Relaxed structures from a DFT study of 2-butyne adsorbed on bare Cu(111)

They can include metastable forms and reference structures, such as a clean host or a free molecule. Learned potentials proposed many of the starting structures, and made any amorphous part.

A slab (C4Cu64H6), relaxed in r2SCAN+rVV10 with the first 32 atoms held:
74
Lattice="10.07 0 0 -5.035 8.7209 0 0 0 27" pbc="T T F"
Cu 0 1.454 5
Cu 2.518 1.454 5
Cu 5.035 1.454 5
Cu 7.553 1.454 5
Cu -1.259 3.634 5
Cu 1.259 3.634 5
Cu 3.776 3.634 5
Cu 6.294 3.634 5
Cu -2.518 5.814 5
Cu 0 5.814 5
Cu 2.518 5.814 5
Cu 5.035 5.814 5
Cu -3.776 7.994 5
Cu -1.259 7.994 5
Cu 1.259 7.994 5
Cu 3.776 7.994 5
Cu 1.259 0.727 7.056
Cu 3.776 0.727 7.056
Cu 6.294 0.727 7.056
Cu 8.811 0.727 7.056
Cu 0 2.907 7.056
Cu 2.518 2.907 7.056
Cu 5.035 2.907 7.056
Cu 7.553 2.907 7.056
Cu -1.259 5.087 7.056
Cu 1.259 5.087 7.056
Cu 3.776 5.087 7.056
Cu 6.294 5.087 7.056
Cu -2.518 7.267 7.056
Cu 0 7.267 7.056
Cu 2.518 7.267 7.056
Cu 5.035 7.267 7.056
Cu 2.481 0.015 9.098
Cu 4.998 0.03 9.114
Cu 7.524 0.027 9.105
Cu 10.041 0.016 9.098
Cu 1.224 2.21 9.079
Cu 3.752 2.185 9.117
Cu 6.264 2.177 9.105
Cu 8.768 2.191 9.116
Cu -0.035 4.384 9.082
Cu 2.481 4.383 9.087
Cu 5.016 4.354 9.11
Cu 7.508 4.365 9.114
Cu 6.26 6.549 9.102
Cu -1.29 6.556 9.09
Cu 1.219 6.59 9.12
Cu 3.741 6.551 9.09
Cu -0.002 1.47 11.117
Cu 2.428 1.473 11.119
Cu -1.271 3.675 11.115
Cu 1.208 3.67 11.13
Cu 3.693 3.677 11.119
Cu -2.566 5.822 11.122
Cu -0.046 5.846 11.119
Cu 2.469 5.85 11.12
Cu 4.995 5.815 11.121
Cu -3.817 7.997 11.143
Cu -1.336 7.995 11.112
Cu 3.767 7.99 11.112
Cu 4.871 1.485 11.228
Cu 7.625 1.469 11.217
Cu 6.258 3.595 11.193
Cu 1.206 8.069 11.183
C 6.261 0.777 12.654
C 6.245 2.15 12.657
H 6.277 4.025 13.777
H 1.213 7.618 13.766
C 6.25 2.947 13.94
C 1.234 8.695 13.933
H 5.4 0.24 14.545
H 7.172 0.208 14.508
H 5.349 2.717 14.519
H 7.12 2.672 14.545

A slab (C4Cu64H6), relaxed in r2SCAN+rVV10 with the first 32 atoms held:
74
Lattice="10.07 0 0 -5.035 8.7209 0 0 0 27" pbc="T T F"
Cu 0 1.454 5
Cu 2.518 1.454 5
Cu 5.035 1.454 5
Cu 7.553 1.454 5
Cu -1.259 3.634 5
Cu 1.259 3.634 5
Cu 3.776 3.634 5
Cu 6.294 3.634 5
Cu -2.518 5.814 5
Cu 0 5.814 5
Cu 2.518 5.814 5
Cu 5.035 5.814 5
Cu -3.776 7.994 5
Cu -1.259 7.994 5
Cu 1.259 7.994 5
Cu 3.776 7.994 5
Cu 1.259 0.727 7.056
Cu 3.776 0.727 7.056
Cu 6.294 0.727 7.056
Cu 8.811 0.727 7.056
Cu 0 2.907 7.056
Cu 2.518 2.907 7.056
Cu 5.035 2.907 7.056
Cu 7.553 2.907 7.056
Cu -1.259 5.087 7.056
Cu 1.259 5.087 7.056
Cu 3.776 5.087 7.056
Cu 6.294 5.087 7.056
Cu -2.518 7.267 7.056
Cu 0 7.267 7.056
Cu 2.518 7.267 7.056
Cu 5.035 7.267 7.056
Cu 2.501 0.019 9.117
Cu 4.99 0.018 9.114
Cu 7.49 0.01 9.12
Cu 10.032 0.021 9.086
Cu 1.215 2.195 9.079
Cu 3.745 2.205 9.098
Cu 6.264 2.2 9.09
Cu 8.773 2.199 9.083
Cu -0.032 4.393 9.116
Cu 2.488 4.378 9.098
Cu 5.011 4.385 9.102
Cu 7.526 4.397 9.114
Cu -3.781 6.56 9.11
Cu -1.271 6.568 9.105
Cu 1.221 6.552 9.105
Cu 3.749 6.566 9.09
Cu -0.058 1.479 11.129
Cu 2.455 1.521 11.119
Cu 4.995 1.52 11.112
Cu 7.501 1.478 11.119
Cu -1.301 3.624 11.115
Cu 1.242 3.628 11.117
Cu 3.753 3.668 11.143
Cu 6.262 3.672 11.122
Cu 2.516 5.824 11.112
Cu 5.014 5.848 11.12
Cu -3.856 8.045 11.118
Cu 3.721 8.018 11.119
Cu 0.021 5.744 11.218
Cu -2.503 5.865 11.192
Cu 1.167 8.002 11.183
Cu -1.368 8.121 11.227
C -1.26 6.603 12.656
C -0.06 7.269 12.653
H -2.889 5.671 13.775
H 1.578 8.194 13.764
C -1.951 6.202 13.938
C 0.641 7.663 13.933
H -1.293 5.556 14.529
H 0.862 6.766 14.522
H -2.169 7.096 14.533
H -0.012 8.308 14.53

A slab (C4Cu64H6), relaxed in rev-vdW-DF2 with the first 32 atoms held:
74
Lattice="10.204 0 0 -5.102 8.8369 0 0 0 27.3591" pbc="T T F"
Cu 0 1.473 5.066
Cu 2.551 1.473 5.066
Cu 5.102 1.473 5.066
Cu 7.653 1.473 5.066
Cu -1.276 3.682 5.066
Cu 1.276 3.682 5.066
Cu 3.826 3.682 5.066
Cu 6.378 3.682 5.066
Cu -2.551 5.891 5.066
Cu 0 5.891 5.066
Cu 2.551 5.891 5.066
Cu 5.102 5.891 5.066
Cu -3.826 8.1 5.066
Cu -1.276 8.1 5.066
Cu 1.276 8.1 5.066
Cu 3.826 8.1 5.066
Cu 1.276 0.737 7.15
Cu 3.826 0.737 7.15
Cu 6.378 0.737 7.15
Cu 8.928 0.737 7.15
Cu 0 2.946 7.15
Cu 2.551 2.946 7.15
Cu 5.102 2.946 7.15
Cu 7.653 2.946 7.15
Cu -1.276 5.155 7.15
Cu 1.276 5.155 7.15
Cu 3.826 5.155 7.15
Cu 6.378 5.155 7.15
Cu -2.551 7.364 7.15
Cu 0 7.364 7.15
Cu 2.552 7.364 7.15
Cu 5.102 7.364 7.15
Cu 2.515 0.014 9.216
Cu 5.065 0.03 9.232
Cu 7.627 0.027 9.223
Cu 10.178 0.016 9.215
Cu 1.243 2.24 9.197
Cu 3.805 2.213 9.238
Cu 6.35 2.202 9.223
Cu 8.885 2.219 9.236
Cu -0.033 4.442 9.2
Cu 2.515 4.441 9.204
Cu 5.086 4.41 9.228
Cu 7.609 4.421 9.232
Cu -1.306 6.642 9.208
Cu 3.793 6.637 9.208
Cu 6.346 6.635 9.221
Cu 1.237 6.68 9.239
Cu 0.002 1.49 11.265
Cu 2.462 1.493 11.266
Cu 6.344 3.632 11.333
Cu -1.282 3.725 11.261
Cu 1.228 3.721 11.278
Cu 3.742 3.728 11.265
Cu -2.598 5.896 11.269
Cu -0.042 5.927 11.266
Cu 2.505 5.931 11.267
Cu 5.066 5.889 11.268
Cu -3.865 8.101 11.292
Cu -1.352 8.101 11.256
Cu 3.823 8.096 11.256
Cu 1.225 8.189 11.324
Cu 4.93 1.506 11.381
Cu 7.736 1.491 11.369
C 6.351 0.795 12.805
C 6.326 2.171 12.808
H 6.335 4.056 13.934
H 1.252 7.742 13.924
C 6.325 2.97 14.095
C 1.261 8.827 14.089
H 5.482 0.248 14.702
H 7.267 0.236 14.672
H 5.424 2.725 14.684
H 7.209 2.707 14.702

A slab (C4Cu64H6), relaxed in vdW-DF2 with the first 32 atoms held:
74
Lattice="10.6168 0 0 -5.3084 9.1944 0 0 0 28.4661" pbc="T T F"
Cu 0 1.533 5.271
Cu 2.655 1.533 5.271
Cu 5.308 1.533 5.271
Cu 7.963 1.533 5.271
Cu -1.327 3.831 5.271
Cu 1.327 3.831 5.271
Cu 3.981 3.831 5.271
Cu 6.636 3.831 5.271
Cu -2.655 6.13 5.271
Cu 0 6.13 5.271
Cu 2.655 6.13 5.271
Cu 5.308 6.13 5.271
Cu -3.981 8.428 5.271
Cu -1.327 8.428 5.271
Cu 1.327 8.428 5.271
Cu 3.981 8.428 5.271
Cu 1.327 0.766 7.439
Cu 3.981 0.766 7.439
Cu 6.636 0.766 7.439
Cu 9.289 0.766 7.439
Cu 0 3.065 7.439
Cu 2.655 3.065 7.439
Cu 5.308 3.065 7.439
Cu 7.963 3.065 7.439
Cu -1.327 5.363 7.439
Cu 1.327 5.363 7.439
Cu 3.981 5.363 7.439
Cu 6.636 5.363 7.439
Cu -2.655 7.662 7.439
Cu 0 7.662 7.439
Cu 2.655 7.662 7.439
Cu 5.308 7.662 7.439
Cu 2.622 0.011 9.581
Cu 5.278 0.034 9.614
Cu 7.945 0.028 9.602
Cu 10.604 0.014 9.578
Cu 1.301 2.333 9.557
Cu 3.976 2.296 9.621
Cu 6.617 2.28 9.587
Cu 9.246 2.302 9.621
Cu -0.025 4.624 9.561
Cu 2.622 4.624 9.564
Cu 5.308 4.578 9.605
Cu 7.921 4.588 9.614
Cu -1.352 6.906 9.575
Cu 3.956 6.897 9.573
Cu 6.614 6.898 9.589
Cu 1.295 6.967 9.623
Cu 0.035 1.543 11.721
Cu 2.561 1.55 11.72
Cu -1.302 3.883 11.714
Cu 1.29 3.879 11.736
Cu 3.885 3.89 11.716
Cu -2.693 6.116 11.727
Cu 5.291 6.108 11.726
Cu -0.025 6.177 11.722
Cu 2.619 6.182 11.724
Cu -1.406 8.416 11.703
Cu 4.015 8.405 11.701
Cu 6.623 3.726 11.795
Cu -4.003 8.414 11.754
Cu 1.285 8.561 11.794
Cu 8.132 1.543 11.871
Cu 5.075 1.574 11.892
C 6.64 0.852 13.328
C 6.581 2.218 13.33
H 6.514 4.103 14.464
H 1.405 8.16 14.46
C 6.672 0.041 14.627
C 6.563 3.027 14.63
H 5.779 0.255 15.226
H 7.55 0.323 15.22
H 5.695 2.74 15.234
H 7.465 2.817 15.216

The free adsorbate (C4H6), relaxed in rev-vdW-DF2:
10
C4H6
C 2.052 -0.013 0.177
C 0.603 -0.004 0.052
C -0.603 0.004 -0.052
C -2.052 0.013 -0.177
H 2.515 -0.654 -0.589
H 2.47 0.998 0.061
H 2.366 -0.392 1.161
H -2.396 -0.746 -0.895
H -2.417 0.991 -0.526
H -2.538 -0.198 0.788

The free adsorbate (C4H6), relaxed in vdW-DF2:
10
C4H6
C 2.061 -0.013 0.177
C 0.601 -0.004 0.052
C -0.601 0.004 -0.052
C -2.061 0.013 -0.177
H 2.517 -0.688 -0.552
H 2.479 0.983 0.014
H 2.371 -0.343 1.172
H -2.399 -0.707 -0.927
H -2.426 0.999 -0.477
H -2.542 -0.244 0.77
